Relaxed point defects in Cu5LiZn4Mg3Al4Se16 (P1)

Each is one defect in a periodic cell, named by the atoms that it adds and removes. Nearby atoms may have rearranged, and its site needn't be the most stable one. Unless it was free, the lattice is the bulk crystal's, which may come from another functional.

One Zn vacancy (Al8Cu10Li2Mg6Se32Zn7, net moment 0.9 μB), relaxed in r2SCAN:
65
Lattice="-8.0776 -8.0968 0.0093 -0.0239 8.0828 11.3188 -8.0753 -8.0967 -22.6368" pbc="T T T"
Se -12.206 -10.276 -18.506
Se -8.152 -6.212 -18.513
Se -10.156 -8.202 -15.818
Se -14.194 -12.203 -15.737
Zn -14.246 -10.206 -14.237
Mg -10.216 -6.213 -14.234
Se -12.261 -10.165 -12.773
Se -8.121 -2.238 -12.767
Se -12.228 -6.227 -12.668
Se -8.17 -6.169 -12.73
Al -8.156 -4.211 -11.4
Cu -4.178 -4.054 -11.436
Al -12.242 -8.229 -11.288
Li -8.189 -0.145 -11.329
Se -10.261 -8.177 -9.961
Se -10.124 -4.138 -9.958
Se -14.194 -8.182 -9.949
Se -6.213 -4.14 -9.938
Cu -12.175 -5.349 -9.382
Zn -10.233 -10.198 -8.634
Cu -14.282 -6.226 -8.513
Zn -10.147 -2.067 -8.549
Zn -6.219 -2.058 -8.548
Cu -10.11 -6.255 -8.431
Cu -6.215 -6.223 -8.444
Se -4.134 -2.176 -7.194
Se -12.242 -6.2 -7.122
Se -8.158 -6.196 -7.125
Se -8.182 -2.144 -7.118
Al -8.174 -0.146 -5.854
Al -12.2 -4.165 -5.809
Al -4.166 -4.143 -5.813
Cu -4.151 -0.166 -5.8
Se -10.153 -8.221 -4.498
Se -10.233 -4.178 -4.54
Se -6.108 -4.106 -4.476
Se -6.188 -0.173 -4.446
Mg -10.226 -6.148 -2.98
Mg -6.124 -6.139 -2.971
Mg -10.207 -2.201 -2.994
Zn -6.142 -2.198 -2.986
Mg -2.102 -2.107 -2.919
Mg -6.149 1.874 -2.916
Se -8.119 -2.236 -1.487
Se -8.176 -6.17 -1.448
Se -4.192 -2.062 -1.444
Se -4.138 1.871 -1.352
Al -8.157 -4.209 -0.133
Cu -4.091 -4.053 -0.112
Li -8.187 -0.183 -0.004
Al -4.157 -0.126 0.035
Se -10.148 -4.162 1.315
Se -6.192 -4.164 1.331
Se -6.117 -0.075 1.381
Se -2.181 -0.082 1.353
Cu -4.159 2.754 1.936
Zn -6.109 -2.107 2.687
Cu -2.068 1.867 2.815
Se -8.182 -2.129 4.1
Se -4.136 1.902 4.199
Cu -4.158 -0.169 5.523
Al -8.18 -0.095 5.455
Zn -0.083 3.915 5.467
Se -2.153 3.934 6.844
Se -6.198 -0.18 6.872
